Relaxed surfaces of Lu2Mo4O15 (P-1)

Miller indices refer to the conventional cell with roughly a = 9.2 Å, b = 10.7 Å, c = 11.3 Å, alpha = 104.5°, beta = 109.2°, gamma = 109.0°. A slab's termination, or an adsorbate's site, needn't be the most stable one. Unless it was free, the lattice is the bulk crystal's, which may come from another functional.

A (1-10) slab (6 Lu, 12 Mo and 45 O atoms), relaxed in r2SCAN+U with the first 19 atoms held:
63
Lattice="11.2916 0 0 5.6036 10.1228 0 0 0 23.6334" pbc="T T F"
Lu 6.415 8.959 10.406
Mo 10.084 10.001 10.739
O 10.67 8.302 10.818
O 4.167 4.557 11.041
O 9.357 5.015 11.089
O 5.256 7.156 11.064
O 6.781 2.829 11.262
Mo 12.257 7.195 11.37
O 11.389 3.211 11.672
O 13.991 6.712 11.817
O 10.99 0.09 11.961
Mo 4.434 6.229 12.263
O 4.306 0.472 12.372
O 7.334 8.409 12.545
O 11.435 6.267 12.57
O 12.524 8.867 12.592
O 6.021 5.121 12.815
Mo 6.607 3.423 12.894
Lu 10.276 4.465 13.227
O 13.399 7.48 7.67
O 7.998 0.35 8.078
Lu 12.199 5.542 8.06
O 2.789 4.539 8.376
O 10.089 6.114 8.399
Mo 14.096 8.849 8.62
O 5.412 3.294 8.667
O 11.406 3.629 8.757
O 7.956 4.263 8.773
O 15.847 8.778 8.903
Lu 7.258 2.194 9.237
Mo 3.897 3.669 9.496
Mo 8.766 5.641 9.53
O 0.603 0.99 9.709
O 7.651 6.997 9.733
O 5.668 0.72 9.751
O 9.316 2.086 9.994
O 3.23 2.175 9.997
O 12.204 6.12 10.008
O 8.517 9.664 10.027
Mo 11.034 2.475 10.074
O 13.318 8.635 10.169
O 3.381 4.795 13.469
Mo 11.351 0.831 13.556
O 7.846 1.141 13.594
O 1.778 1.223 13.634
O 8.173 3.764 13.609
O 4.495 7.312 13.62
O 10.489 2.315 13.926
O 5.408 2.596 13.884
O 9.028 6.423 13.898
Mo 7.926 7.787 14.103
Mo 12.8 9.773 14.125
Lu 3.83 1.114 14.399
O 12.138 4.656 14.733
O 8.761 9.159 14.851
O 16.588 9.803 14.875
O 5.692 0.034 14.967
Mo 2.596 4.585 15.017
O 6.602 7.329 15.242
O 13.919 8.916 15.245
O 3.084 2.961 15.562
Lu 4.494 7.892 15.569
O 14.581 5.954 15.968

A (1-10) slab (6 Lu, 12 Mo and 45 O atoms), relaxed in r2SCAN+U with the first 19 atoms held:
63
Lattice="11.2916 0 0 5.6036 10.1228 0 0 0 23.6334" pbc="T T F"
Lu 6.415 8.959 9.154
Mo 10.084 10.001 9.487
O 10.67 8.302 9.566
O 4.167 4.557 9.789
O 9.357 5.015 9.837
O 5.256 7.156 9.812
O 6.781 2.829 10.01
Mo 12.257 7.195 10.118
O 11.389 3.211 10.42
O 13.991 6.712 10.565
O 10.99 0.09 10.71
Mo 4.434 6.229 11.011
O 4.306 0.472 11.12
O 11.435 6.267 11.318
O 7.334 8.409 11.293
O 12.524 8.867 11.341
Mo 6.607 3.423 11.642
O 6.021 5.121 11.563
Lu 10.276 4.465 11.975
O 13.417 7.439 6.424
O 8.009 0.319 6.808
Lu 12.202 5.514 6.824
O 10.096 6.083 7.136
O 2.744 4.428 7.168
O 5.398 3.256 7.424
Mo 14.104 8.823 7.362
O 11.364 3.609 7.516
O 7.94 4.244 7.529
O 15.854 8.761 7.648
Lu 7.263 2.166 7.989
Mo 3.899 3.613 8.283
Mo 8.768 5.623 8.272
O 5.695 0.685 8.496
O 0.611 0.986 8.454
O 7.662 6.983 8.471
O 9.303 2.044 8.764
Mo 11.019 2.455 8.833
O 12.198 6.106 8.767
O 8.519 9.641 8.774
O 3.303 2.109 8.852
O 13.318 8.625 8.91
O 3.373 4.799 12.22
Mo 11.36 0.846 12.297
O 7.786 1.191 12.279
O 1.784 1.256 12.366
O 8.171 3.782 12.356
O 4.493 7.318 12.363
O 5.392 2.615 12.634
O 10.476 2.315 12.676
O 9.029 6.441 12.658
Mo 12.792 9.811 12.847
Mo 7.923 7.801 12.858
Lu 3.824 1.134 13.14
O 12.128 4.663 13.482
O 8.751 9.18 13.6
O 16.618 9.815 13.614
O 5.689 0.045 13.705
Mo 2.587 4.601 13.768
O 6.595 7.341 13.994
O 13.946 8.994 13.962
O 3.078 2.982 14.322
Lu 4.489 7.91 14.306
O 14.566 5.985 14.706

A (1-10) slab with H2O added as an adsorbate (2 H, 6 Lu, 12 Mo and 46 O atoms), relaxed in r2SCAN+U with the first 22 atoms held:
66
Lattice="11.2916 0 0 5.6036 10.1228 0 0 0 23.6334" pbc="T T F"
O 13.417 7.439 6.426
O 8.009 0.319 6.809
Lu 12.202 5.514 6.825
O 10.096 6.083 7.138
O 2.744 4.428 7.17
O 5.398 3.256 7.426
Mo 14.104 8.823 7.364
O 11.364 3.609 7.518
O 7.94 4.244 7.531
O 15.854 8.761 7.65
Lu 7.263 2.166 7.991
Mo 3.899 3.613 8.284
Mo 8.768 5.623 8.273
O 5.695 0.685 8.497
O 0.611 0.986 8.455
O 7.662 6.983 8.473
O 9.303 2.044 8.766
Mo 11.019 2.455 8.835
O 12.198 6.106 8.768
O 8.519 9.641 8.776
O 3.303 2.109 8.853
O 13.318 8.625 8.911
Lu 6.455 9 9.251
Mo 10.083 9.991 9.475
O 4.279 4.603 9.744
O 10.759 8.289 9.742
O 9.358 5.054 9.842
O 5.254 7.2 9.795
O 6.807 2.825 9.975
Mo 12.268 7.156 10.211
O 11.462 3.209 10.37
O 14.039 6.617 10.54
O 11.286 0.144 10.949
Mo 4.47 6.213 10.964
O 4.403 0.551 11.079
O 7.504 8.327 11.197
O 11.557 6.093 11.355
O 6.131 5.246 11.521
Mo 6.713 3.533 11.575
O 12.632 8.536 11.638
Lu 10.24 4.361 11.861
O 8.289 3.544 12.308
O 3.543 4.791 12.437
O 9.091 6.276 12.445
O 4.585 7.297 12.352
O 8.579 0.603 12.492
O 5.628 2.578 12.533
Mo 11.591 0.857 12.556
O 2.04 1.115 12.739
Mo 8.187 7.747 12.72
O 10.849 2.424 12.808
Mo 13.163 9.5 13.083
Lu 4.203 1.009 13.216
O 9.262 8.981 13.395
O 6.129 0.115 13.828
O 16.725 9.848 13.855
O 10.707 4.916 14.003
O 6.944 7.408 13.954
Mo 3.444 4.47 14.179
H 10.45 5.823 14.189
Lu 4.858 7.801 14.339
O 14.09 8.526 14.269
H 11.621 4.784 14.378
O 3.859 2.761 14.516
O 13.122 4.714 14.727
O 4.464 5.736 14.955

A (1-10) slab with H2O added as an adsorbate (2 H, 6 Lu, 12 Mo and 46 O atoms), relaxed in r2SCAN+U with the first 22 atoms held:
66
Lattice="11.2916 0 0 5.6036 10.1228 0 0 0 23.6334" pbc="T T F"
O 13.417 7.439 6.426
O 8.009 0.319 6.809
Lu 12.202 5.514 6.825
O 10.096 6.083 7.138
O 2.744 4.428 7.17
O 5.398 3.256 7.426
Mo 14.104 8.823 7.364
O 11.364 3.609 7.518
O 7.94 4.244 7.531
O 15.854 8.761 7.65
Lu 7.263 2.166 7.991
Mo 3.899 3.613 8.284
Mo 8.768 5.623 8.273
O 5.695 0.685 8.497
O 0.611 0.986 8.455
O 7.662 6.983 8.473
O 9.303 2.044 8.766
Mo 11.019 2.455 8.835
O 12.198 6.106 8.768
O 8.519 9.641 8.776
O 3.303 2.109 8.853
O 13.318 8.625 8.911
Lu 6.461 8.974 9.232
Mo 10.082 9.996 9.474
O 4.299 4.643 9.684
O 10.76 8.306 9.7
O 9.379 5.081 9.845
O 5.278 7.21 9.791
O 6.826 2.759 10.057
Mo 12.284 7.181 10.184
O 11.443 3.195 10.392
O 14.05 6.663 10.504
O 11.125 0.041 10.867
Mo 4.484 6.191 10.921
O 4.402 0.547 11.092
O 11.532 6.146 11.321
O 7.475 8.193 11.269
O 6.094 5.166 11.499
O 12.579 8.57 11.634
Mo 6.736 3.476 11.661
Lu 10.37 4.391 11.962
O 3.443 4.666 12.135
Mo 11.47 0.793 12.446
O 8.139 0.872 12.398
O 8.309 3.699 12.377
O 4.526 7.167 12.377
O 1.901 1.152 12.491
O 5.613 2.602 12.682
O 9.198 6.3 12.696
O 10.625 2.296 12.754
Mo 8.1 7.676 12.842
Mo 12.949 9.634 13.048
Lu 4.003 1.065 13.162
O 12.226 4.535 13.459
O 8.951 9.079 13.519
Mo 2.688 4.456 13.697
O 5.857 0.07 13.834
O 5.407 9.764 13.76
O 6.777 7.253 13.98
O 14.021 8.807 14.22
O 3.216 2.853 14.289
Lu 4.651 7.815 14.341
O 3.36 5.788 14.692
H 4.466 6.111 16.292
O 5.042 6.885 16.444
H 5.937 6.55 16.566

A (1-10) slab with NH3 added as an adsorbate (3 H, 6 Lu, 12 Mo, 1 N and 45 O atoms), relaxed in r2SCAN+U with the first 22 atoms held:
67
Lattice="11.2916 0 0 5.6036 10.1228 0 0 0 23.6334" pbc="T T F"
O 13.417 7.439 6.426
O 8.009 0.319 6.809
Lu 12.202 5.514 6.825
O 10.096 6.083 7.138
O 2.744 4.428 7.17
O 5.398 3.256 7.426
Mo 14.104 8.823 7.364
O 11.364 3.609 7.518
O 7.94 4.244 7.531
O 15.854 8.761 7.65
Lu 7.263 2.166 7.991
Mo 3.899 3.613 8.284
Mo 8.768 5.623 8.273
O 5.695 0.685 8.497
O 0.611 0.986 8.455
O 7.662 6.983 8.473
O 9.303 2.044 8.766
Mo 11.019 2.455 8.835
O 12.198 6.106 8.768
O 8.519 9.641 8.776
O 3.303 2.109 8.853
O 13.318 8.625 8.911
Lu 6.462 8.977 9.238
Mo 10.082 9.997 9.475
O 4.3 4.639 9.685
O 10.763 8.31 9.705
O 9.379 5.081 9.846
O 5.279 7.206 9.763
O 6.827 2.757 10.056
Mo 12.29 7.18 10.184
O 11.442 3.197 10.392
O 14.05 6.662 10.503
O 11.125 0.046 10.876
Mo 4.495 6.197 10.908
O 4.395 0.55 11.093
O 11.533 6.15 11.323
O 7.473 8.193 11.273
O 6.102 5.173 11.492
O 12.582 8.574 11.639
Mo 6.737 3.481 11.657
Lu 10.373 4.394 11.963
O 3.454 4.667 12.128
O 8.165 0.855 12.432
O 8.314 3.694 12.372
O 4.54 7.184 12.35
Mo 11.455 0.788 12.464
O 1.89 1.131 12.526
O 5.616 2.604 12.678
O 9.192 6.298 12.704
O 10.634 2.308 12.769
Mo 8.095 7.675 12.848
Mo 12.947 9.624 13.062
Lu 4.002 1.067 13.161
O 12.249 4.558 13.472
O 8.95 9.075 13.529
Mo 2.713 4.471 13.697
O 5.855 0.075 13.839
O 16.661 9.761 13.771
O 6.769 7.253 13.983
O 13.997 8.782 14.246
O 3.233 2.864 14.29
Lu 4.625 7.784 14.346
O 3.404 5.81 14.669
H 6.16 7 16.652
N 5.195 7.319 16.663
H 4.618 6.531 16.945
H 5.119 8.03 17.382

A (1-10) slab with NH3 added as an adsorbate (3 H, 6 Lu, 12 Mo, 1 N and 45 O atoms), relaxed in r2SCAN+U with the first 22 atoms held:
67
Lattice="11.2916 0 0 5.6036 10.1228 0 0 0 23.6334" pbc="T T F"
O 13.417 7.439 6.426
O 8.009 0.319 6.809
Lu 12.202 5.514 6.825
O 10.096 6.083 7.138
O 2.744 4.428 7.17
O 5.398 3.256 7.426
Mo 14.104 8.823 7.364
O 11.364 3.609 7.518
O 7.94 4.244 7.531
O 15.854 8.761 7.65
Lu 7.263 2.166 7.991
Mo 3.899 3.613 8.284
Mo 8.768 5.623 8.273
O 5.695 0.685 8.497
O 0.611 0.986 8.455
O 7.662 6.983 8.473
O 9.303 2.044 8.766
Mo 11.019 2.455 8.835
O 12.198 6.106 8.768
O 8.519 9.641 8.776
O 3.303 2.109 8.853
O 13.318 8.625 8.911
Lu 6.462 8.977 9.238
Mo 10.081 9.997 9.475
O 4.302 4.639 9.684
O 10.763 8.31 9.705
O 9.379 5.082 9.845
O 5.279 7.205 9.765
O 6.828 2.759 10.055
Mo 12.289 7.181 10.184
O 11.442 3.196 10.392
O 14.05 6.663 10.502
O 11.126 0.044 10.876
Mo 4.493 6.197 10.91
O 4.395 0.55 11.092
O 11.532 6.149 11.322
O 7.473 8.191 11.273
O 6.103 5.175 11.493
O 12.582 8.572 11.64
Mo 6.738 3.483 11.656
Lu 10.375 4.392 11.964
O 3.458 4.671 12.128
O 8.177 0.845 12.436
O 8.315 3.691 12.37
O 4.542 7.185 12.351
Mo 11.454 0.785 12.465
O 1.89 1.127 12.528
O 5.618 2.603 12.675
O 9.193 6.296 12.703
O 10.636 2.306 12.768
Mo 8.096 7.673 12.846
Mo 12.949 9.621 13.064
Lu 4.003 1.066 13.161
O 12.249 4.557 13.47
O 8.953 9.072 13.527
Mo 2.713 4.472 13.696
O 5.857 0.077 13.839
O 16.658 9.758 13.772
O 6.771 7.252 13.983
O 3.234 2.864 14.288
Lu 4.624 7.781 14.349
O 13.993 8.776 14.252
O 3.402 5.809 14.671
H 6.21 7.034 16.63
N 5.224 7.276 16.648
H 4.708 6.432 16.881
H 5.086 7.937 17.404

A (1-10) slab (6 Lu, 12 Mo and 45 O atoms), relaxed in r2SCAN+U with the first 22 atoms held:
63
Lattice="11.2916 0 0 5.6036 10.1228 0 0 0 23.6334" pbc="T T F"
O 13.417 7.439 6.426
O 8.009 0.319 6.809
Lu 12.202 5.514 6.825
O 10.096 6.083 7.138
O 2.744 4.428 7.17
O 5.398 3.256 7.426
Mo 14.104 8.823 7.364
O 11.364 3.609 7.518
O 7.94 4.244 7.531
O 15.854 8.761 7.65
Lu 7.263 2.166 7.991
Mo 3.899 3.613 8.284
Mo 8.768 5.623 8.273
O 5.695 0.685 8.497
O 0.611 0.986 8.455
O 7.662 6.983 8.473
O 9.303 2.044 8.766
Mo 11.019 2.455 8.835
O 12.198 6.106 8.768
O 8.519 9.641 8.776
O 3.303 2.109 8.853
O 13.318 8.625 8.911
Lu 6.464 8.979 9.243
Mo 10.08 9.999 9.476
O 4.315 4.632 9.688
O 5.282 7.195 9.741
O 10.76 8.309 9.708
O 9.38 5.082 9.844
O 6.814 2.777 10.045
Mo 12.281 7.182 10.184
O 11.443 3.198 10.391
O 14.053 6.647 10.481
O 11.144 0.044 10.881
Mo 4.488 6.203 10.892
O 4.39 0.55 11.093
O 11.533 6.144 11.323
O 7.476 8.174 11.283
O 6.098 5.197 11.509
Mo 6.731 3.498 11.647
O 12.604 8.559 11.627
Lu 10.382 4.382 11.973
O 3.475 4.69 12.133
O 8.317 3.672 12.348
O 4.527 7.243 12.315
O 8.247 0.801 12.447
Mo 11.458 0.771 12.481
O 1.897 1.088 12.562
O 5.626 2.596 12.66
O 9.186 6.273 12.703
O 10.665 2.308 12.781
Mo 8.099 7.656 12.855
Mo 12.984 9.595 13.064
Lu 4.021 1.049 13.173
O 12.287 4.574 13.483
O 8.978 9.045 13.52
Mo 2.747 4.481 13.707
O 5.891 0.069 13.819
O 16.641 9.732 13.769
O 6.763 7.246 13.995
O 14.01 8.724 14.245
O 3.258 2.865 14.27
Lu 4.64 7.72 14.294
O 3.471 5.818 14.673
